Relaxed crystal structures

Cu3PS4 (Pmn21), relaxed in HSE06:
{"group": "Pmn2_1", "cell": {"a": 7.297, "b": 6.346, "c": 6.08}, "sites": [["Cu", "2a", 0, 0.1476, 0], ["Cu", "4b", 0.2464, 0.3231, 0.4914], ["P", "2a", 0, 0.8237, 0.502], ["S", "2a", 0, 0.1284, 0.6196], ["S", "2a", 0, 0.8182, 0.1625], ["S", "4b", 0.2328, 0.6698, 0.6144]]}

KAg2PS4 (I-42m), relaxed in HSE06:
{"group": "I-42m", "cell": {"a": 6.621, "c": 8.469}, "sites": [["K", "2a", 0, 0, 0], ["Ag", "4d", 0, 0.5, 0.25], ["P", "2b", 0, 0, 0.5], ["S", "8i", 0.1806, 0.1806, 0.3633]]}

Na3PS4 (P-421c), relaxed in HSE06:
{"group": "P-42_1c", "cell": {"a": 6.966, "c": 7.134}, "sites": [["Na", "4d", 0, 0.5, 0.4152], ["Na", "2a", 0, 0, 0], ["P", "2b", 0, 0, 0.5], ["S", "8e", 0.3107, 0.3498, 0.1643]]}

KCu2PS4 (P3221), relaxed in HSE06:
{"group": "P3_221", "cell": {"a": 6.078, "c": 15.252}, "sites": [["K", "3b", 0.4417, 0, "1/6"], ["P", "3a", 0.2854, 0, "2/3"], ["Cu", "6c", 0.5886, 0.6622, 0.7435], ["S", "6c", 0.475, 0.9712, 0.7737], ["S", "6c", 0.2385, 0.3123, 0.6753]]}

LiCu2PS4 (Pmn21), relaxed in HSE06:
{"group": "Pmn2_1", "cell": {"a": 7.642, "b": 6.278, "c": 6.089}, "sites": [["Li", "2a", 0, 0.1505, 0], ["Cu", "4b", 0.247, 0.3178, 0.4882], ["P", "2a", 0, 0.818, 0.4944], ["S", "2a", 0, 0.1304, 0.5977], ["S", "2a", 0, 0.7985, 0.1561], ["S", "4b", 0.221, 0.6688, 0.6114]]}

LiCu2PS4 (I-42m), relaxed in HSE06:
{"group": "I-42m", "cell": {"a": 5.459, "c": 9.767}, "sites": [["Li", "2a", 0, 0, 0], ["Cu", "4d", 0, 0.5, 0.25], ["P", "2b", 0, 0, 0.5], ["S", "8i", 0.2181, 0.2181, 0.3785]]}

Na3Cu9P4S16 (P-4m2), relaxed in HSE06:
{"group": "P-4m2", "cell": {"a": 8.025, "c": 9.412}, "sites": [["Cu", "1a", 0, 0, 0], ["Na", "1b", 0.5, 0.5, 0], ["Na", "2g", 0, 0.5, 0.5071], ["P", "1d", 0, 0, 0.5], ["P", "1c", 0.5, 0.5, 0.5], ["P", "2g", 0, 0.5, 0.992], ["Cu", "8l", 0.2437, 0.2512, 0.2485], ["S", "4j", 0.204, 0, 0.3696], ["S", "4k", 0.2931, 0.5, 0.3706], ["S", "4j", 0.2838, 0, 0.884], ["S", "4k", 0.2063, 0.5, 0.865]]}
